Relaxed structures from a DFT study of NH3 adsorbed on Si-terminated TiSi(210) (axes b < c < a)

They can include metastable forms and reference structures, such as a clean host or a free molecule. Learned potentials proposed many of the starting structures, and made any amorphous part.

A slab (H3NSi32Ti32), relaxed in rev-vdW-DF2 with the first 36 atoms held:
68
Lattice="10.9641 0 0 -4.5495 8.8918 0 0 0 25" pbc="T T F"
Si -0.157 1.901 6
Si 4.657 3.206 6
Si -2.432 6.347 6
Si 2.382 7.652 6
Ti 2.087 3.151 6.142
Ti 6.984 4.295 6.142
Ti -0.188 7.597 6.142
Ti 4.709 8.741 6.142
Ti 1.447 0.019 6.636
Ti 6.344 1.162 6.636
Ti -0.828 4.465 6.636
Ti 4.069 5.608 6.636
Si 3.774 1.107 6.778
Si 8.588 2.413 6.778
Si 1.499 5.553 6.778
Si 6.313 6.859 6.778
Si 8.401 0.67 8.426
Si 2.251 1.975 8.426
Si 6.126 5.116 8.426
Si -0.024 6.421 8.426
Ti -0.319 1.92 8.568
Ti 4.578 3.064 8.568
Ti -2.594 6.366 8.568
Ti 2.303 7.51 8.568
Ti 7.73 3.234 9.062
Ti 1.663 4.377 9.062
Ti 5.455 7.68 9.062
Ti -0.612 8.823 9.062
Si 6.182 1.181 9.204
Si -0.907 4.322 9.204
Si 3.907 5.627 9.204
Si -3.182 8.768 9.204
Si -0.155 0.744 10.852
Si 3.72 3.885 10.852
Si -2.43 5.19 10.852
Si 1.445 8.331 10.852
Ti 8.232 0.694 11.036
Ti 2.174 1.819 11.029
Ti 5.955 5.14 11.034
Ti -0.102 6.27 11.05
Ti 5.318 2 11.51
Ti -0.745 3.138 11.512
Ti 3.041 6.442 11.513
Ti -3.019 7.591 11.506
Si 7.624 3.135 11.621
Si 1.522 4.342 11.625
Si 5.344 7.581 11.622
Si -0.759 8.8 11.663
Ti -0.215 0.616 13.343
Ti 3.601 3.911 13.346
Ti -2.474 5.062 13.351
Ti 1.324 8.348 13.355
Si 1.317 2.707 13.497
Si 6.192 3.914 13.515
Si -0.963 7.162 13.535
Si 3.905 8.355 13.526
Ti 7.884 1.9 13.758
Ti 0.671 5.263 13.769
Ti 5.584 6.336 13.756
Ti 2.946 0.821 13.922
Si 5.278 1.831 14.171
Si -0.919 3.168 14.194
Si 2.965 6.271 14.196
Si -3.227 7.586 14.156
N 2.756 0.933 16.17
H 1.776 0.864 16.458
H 3.144 1.807 16.532
H 3.264 0.157 16.606

A slab (H3NSi32Ti32), relaxed in rev-vdW-DF2 with the first 36 atoms held:
68
Lattice="10.9641 0 0 -4.5495 8.8918 0 0 0 25" pbc="T T F"
Si -0.157 1.901 6
Si 4.657 3.206 6
Si -2.432 6.347 6
Si 2.382 7.652 6
Ti 2.087 3.151 6.142
Ti 6.984 4.295 6.142
Ti -0.188 7.597 6.142
Ti 4.709 8.741 6.142
Ti 1.447 0.019 6.636
Ti 6.344 1.162 6.636
Ti -0.828 4.465 6.636
Ti 4.069 5.608 6.636
Si 3.774 1.107 6.778
Si 8.588 2.413 6.778
Si 1.499 5.553 6.778
Si 6.313 6.859 6.778
Si 8.401 0.67 8.426
Si 2.251 1.975 8.426
Si 6.126 5.116 8.426
Si -0.024 6.421 8.426
Ti -0.319 1.92 8.568
Ti 4.578 3.064 8.568
Ti -2.594 6.366 8.568
Ti 2.303 7.51 8.568
Ti 7.73 3.234 9.062
Ti 1.663 4.377 9.062
Ti 5.455 7.68 9.062
Ti -0.612 8.823 9.062
Si 6.182 1.181 9.204
Si -0.907 4.322 9.204
Si 3.907 5.627 9.204
Si -3.182 8.768 9.204
Si -0.155 0.744 10.852
Si 3.72 3.885 10.852
Si -2.43 5.19 10.852
Si 1.445 8.331 10.852
Ti 8.232 0.695 11.036
Ti 2.174 1.819 11.029
Ti 5.955 5.141 11.034
Ti -0.102 6.27 11.05
Ti 5.318 2 11.51
Ti -0.745 3.138 11.511
Ti 3.041 6.442 11.512
Ti -3.019 7.591 11.506
Si 7.624 3.136 11.621
Si 1.522 4.342 11.625
Si 5.343 7.581 11.622
Si -0.759 8.8 11.664
Ti -0.216 0.617 13.343
Ti 3.601 3.911 13.346
Ti -2.475 5.062 13.351
Ti 1.324 8.348 13.355
Si 1.317 2.708 13.496
Si 6.192 3.914 13.515
Si -0.963 7.162 13.535
Si 3.904 8.355 13.526
Ti 7.884 1.9 13.758
Ti 0.67 5.263 13.769
Ti 5.584 6.336 13.756
Ti 2.946 0.822 13.922
Si 5.278 1.831 14.171
Si -0.919 3.168 14.194
Si 2.965 6.271 14.195
Si -3.227 7.587 14.157
N 2.744 0.943 16.169
H 1.757 0.948 16.441
H 3.19 1.786 16.54
H 3.185 0.131 16.611
